Relaxed structures: P63/mmc Ta2AlC(0001) on Pbcn Mo2C(010)

6 cells of Ta2AlC(0001) on 2 of Mo2C(010), with [1-100] along [001]; the film is strained by +2.6% and −2.0% in the plane and +0.2% along its normal. The learned potential PET-MAD placed the film on the substrate, for up to three pairs of terminations. DFT then relaxed up to 6 Å on each side of the interface, with the rest of the substrate held and the rest of the film rigid, and the same atoms of each slab alone.

The interface (12 Al, 28 C, 32 Mo and 24 Ta atoms), relaxed in r2SCAN+rVV10:
96
Lattice="0 5.2073 0 -9.4419 0 0 0 0 38.4" pbc="T T F"
C -7.083 1.304 6.995
C -2.362 1.304 6.995
Mo -6.102 3.021 7.217
Mo -1.381 3.021 7.217
Mo -8.051 4.79 7.218
Mo -3.33 4.79 7.218
C -9.44 3.905 8.525
C -4.719 3.905 8.525
Mo -5.931 0.409 8.589
Mo -1.21 0.409 8.589
Mo -8.233 2.192 8.59
Mo -3.513 2.192 8.59
Mo -5.919 3.012 10.043
Mo -1.198 3.012 10.043
Mo -8.246 4.797 10.046
Mo -3.526 4.797 10.046
C -4.721 1.301 10.071
C -0.001 1.301 10.071
Mo -5.875 0.409 11.589
Mo -1.155 0.409 11.589
Mo -8.287 2.193 11.589
Mo -3.566 2.193 11.589
C -7.081 3.904 11.581
C -2.36 3.904 11.581
C -7.068 1.299 13.066
C -2.376 1.302 13.059
Mo -5.891 3.024 13.084
Mo -1.168 3.014 13.071
Mo -8.256 4.793 13.069
Mo -3.564 4.778 13.081
Mo -5.915 0.426 14.641
Mo -1.196 0.387 14.553
Mo -8.2 2.216 14.608
Mo -3.563 2.205 14.584
C -9.397 3.907 14.58
C -4.762 3.912 14.616
C -9.433 1.286 15.997
Mo -1.183 3.013 16.022
Mo -3.532 4.792 16.048
C -4.718 1.324 16.181
Mo -5.933 3.065 16.173
Mo -8.283 4.718 16.228
Mo -1.212 0.398 17.429
Mo -6.073 0.439 17.541
Mo -8.287 2.14 17.498
Mo -3.314 2.186 17.501
C -2.283 3.902 17.614
C -7.042 3.801 17.989
Ta -8.637 4.541 19.461
Ta -0.868 1.883 19.688
Ta -2.51 4.455 19.689
Ta -7.11 1.91 19.826
Ta -4.083 1.816 19.927
Ta -5.618 4.438 19.851
C -8.754 1.034 20.941
C -0.883 3.665 20.885
C -2.445 1.015 21.015
C -7.225 3.663 21.042
C -5.629 0.972 21.136
C -4.014 3.602 21.086
Ta -0.878 0.167 22.21
Ta -8.793 2.804 22.212
Ta -4.012 0.146 22.333
Ta -7.239 0.176 22.291
Ta -5.622 2.777 22.327
Ta -2.428 2.773 22.269
Al -7.188 1.938 24.501
Al -4.041 1.938 24.501
Al -0.893 1.938 24.501
Al -8.762 4.541 24.501
Al -5.614 4.541 24.501
Al -2.467 4.541 24.501
Ta -7.188 0.182 26.729
Ta -4.041 0.182 26.729
Ta -0.894 0.182 26.729
Ta -8.762 2.786 26.729
Ta -5.614 2.786 26.729
Ta -2.467 2.786 26.729
C -8.761 1.041 27.992
C -5.613 1.041 27.992
C -2.466 1.041 27.992
C -7.187 3.644 27.992
C -4.04 3.644 27.992
C -0.892 3.644 27.992
Ta -7.19 1.898 29.24
Ta -4.042 1.898 29.24
Ta -0.895 1.898 29.24
Ta -8.763 4.502 29.24
Ta -5.616 4.502 29.24
Ta -2.469 4.502 29.24
Al -7.187 0.148 31.46
Al -4.04 0.148 31.46
Al -0.892 0.148 31.46
Al -8.761 2.752 31.46
Al -5.613 2.752 31.46
Al -2.466 2.752 31.46

The strained slab of P63/mmc Ta2AlC(0001) alone (12 Al, 12 C and 24 Ta atoms), relaxed in r2SCAN+rVV10:
48
Lattice="0 5.2073 0 -9.4419 0 0 0 0 25.6" pbc="T T F"
Ta -7.183 1.843 6.985
Ta -4.036 1.844 6.985
Ta -0.889 1.844 6.985
Ta -8.757 4.447 6.985
Ta -5.609 4.447 6.985
Ta -2.462 4.447 6.985
C -8.757 1.012 8.186
C -5.61 1.012 8.186
C -2.462 1.012 8.186
C -7.183 3.616 8.186
C -4.036 3.616 8.186
C -0.889 3.616 8.186
Ta -7.183 0.172 9.455
Ta -4.036 0.172 9.455
Ta -0.889 0.172 9.455
Ta -8.757 2.775 9.455
Ta -5.61 2.775 9.455
Ta -2.462 2.775 9.455
Al -7.183 1.927 11.691
Al -4.036 1.927 11.691
Al -0.889 1.927 11.691
Al -8.757 4.53 11.691
Al -5.61 4.53 11.691
Al -2.462 4.53 11.691
Ta -7.183 0.171 13.919
Ta -4.036 0.171 13.919
Ta -0.889 0.171 13.919
Ta -8.757 2.775 13.919
Ta -5.61 2.775 13.919
Ta -2.462 2.775 13.919
C -8.756 1.03 15.182
C -5.609 1.03 15.182
C -2.461 1.03 15.182
C -7.182 3.633 15.182
C -4.035 3.633 15.182
C -0.888 3.633 15.182
Ta -7.185 1.887 16.429
Ta -4.038 1.887 16.429
Ta -0.89 1.887 16.429
Ta -8.759 4.491 16.429
Ta -5.611 4.491 16.429
Ta -2.464 4.491 16.429
Al -7.182 0.137 18.649
Al -4.035 0.137 18.649
Al -0.888 0.137 18.649
Al -8.756 2.741 18.649
Al -5.609 2.741 18.649
Al -2.461 2.741 18.649

The interface (12 Al, 28 C, 32 Mo and 24 Ta atoms), relaxed in r2SCAN+rVV10:
96
Lattice="0 5.2073 0 -9.4419 0 0 0 0 38.4" pbc="T T F"
C -7.083 3.9 6.99
C -2.362 3.9 6.99
Mo -5.833 0.239 7.323
Mo -1.112 0.239 7.323
Mo -8.335 2.352 7.325
Mo -3.614 2.352 7.325
C -7.082 1.297 8.521
C -2.361 1.297 8.521
Mo -5.819 3.008 8.537
Mo -1.098 3.008 8.537
Mo -8.344 4.793 8.537
Mo -3.623 4.793 8.537
Mo -5.933 0.425 10.113
Mo -1.212 0.425 10.113
Mo -8.231 2.175 10.112
Mo -3.51 2.175 10.112
C -4.721 3.903 10.122
C 0 3.903 10.122
C -4.721 1.301 11.581
C 0 1.301 11.581
Mo -5.929 3.016 11.579
Mo -1.208 3.016 11.579
Mo -8.236 4.793 11.582
Mo -3.515 4.793 11.582
Mo -5.871 0.423 13.135
Mo -1.155 0.423 13.135
Mo -8.287 2.186 13.136
Mo -3.57 2.176 13.128
C -7.069 3.9 13.118
C -2.376 3.914 13.126
Mo -1.139 3.001 14.533
Mo -8.309 4.809 14.526
C -7.054 1.292 14.633
C -2.398 1.317 14.642
Mo -5.828 3.012 14.557
Mo -3.613 4.804 14.566
Mo -1.21 0.399 16.117
Mo -8.214 2.24 16.114
C -9.438 3.918 16.129
C -4.722 3.891 16.131
Mo -5.91 0.468 16.231
Mo -3.539 2.095 16.257
Mo -1.281 2.926 17.4
Mo -8.191 4.956 17.428
Mo -5.977 3.002 17.5
Mo -3.414 4.735 17.466
C -0.019 1.335 17.586
C -4.752 1.197 17.972
Ta -3.185 1.801 19.479
Ta -9.314 1.734 19.682
Ta -1.518 4.363 19.693
Ta -6.195 1.704 19.834
Ta -4.706 4.379 19.797
Ta -7.738 4.281 19.896
C -1.5 0.941 20.881
C -3.073 3.516 20.931
C -4.594 0.919 21.024
C -9.381 3.487 20.994
C -7.799 0.864 21.069
C -6.184 3.453 21.108
Ta -3.023 0.072 22.201
Ta -1.499 2.649 22.198
Ta -9.385 0.041 22.251
Ta -6.2 0.044 22.311
Ta -7.807 2.627 22.307
Ta -4.585 2.654 22.273
Al -9.353 1.811 24.488
Al -6.205 1.811 24.488
Al -3.058 1.811 24.488
Al -7.779 4.415 24.488
Al -4.632 4.415 24.488
Al -1.485 4.415 24.488
Ta -9.353 0.056 26.716
Ta -6.206 0.056 26.716
Ta -3.058 0.056 26.716
Ta -7.779 2.659 26.716
Ta -4.632 2.659 26.716
Ta -1.485 2.659 26.716
C -7.778 0.914 27.979
C -4.631 0.914 27.979
C -1.484 0.914 27.979
C -9.352 3.518 27.979
C -6.205 3.518 27.979
C -3.057 3.518 27.979
Ta -9.354 1.772 29.227
Ta -6.207 1.772 29.227
Ta -3.06 1.772 29.227
Ta -7.781 4.375 29.227
Ta -4.634 4.375 29.227
Ta -1.486 4.375 29.227
Al -9.352 0.021 31.447
Al -6.204 0.021 31.447
Al -3.057 0.021 31.447
Al -7.778 2.625 31.447
Al -4.631 2.625 31.447
Al -1.483 2.625 31.447
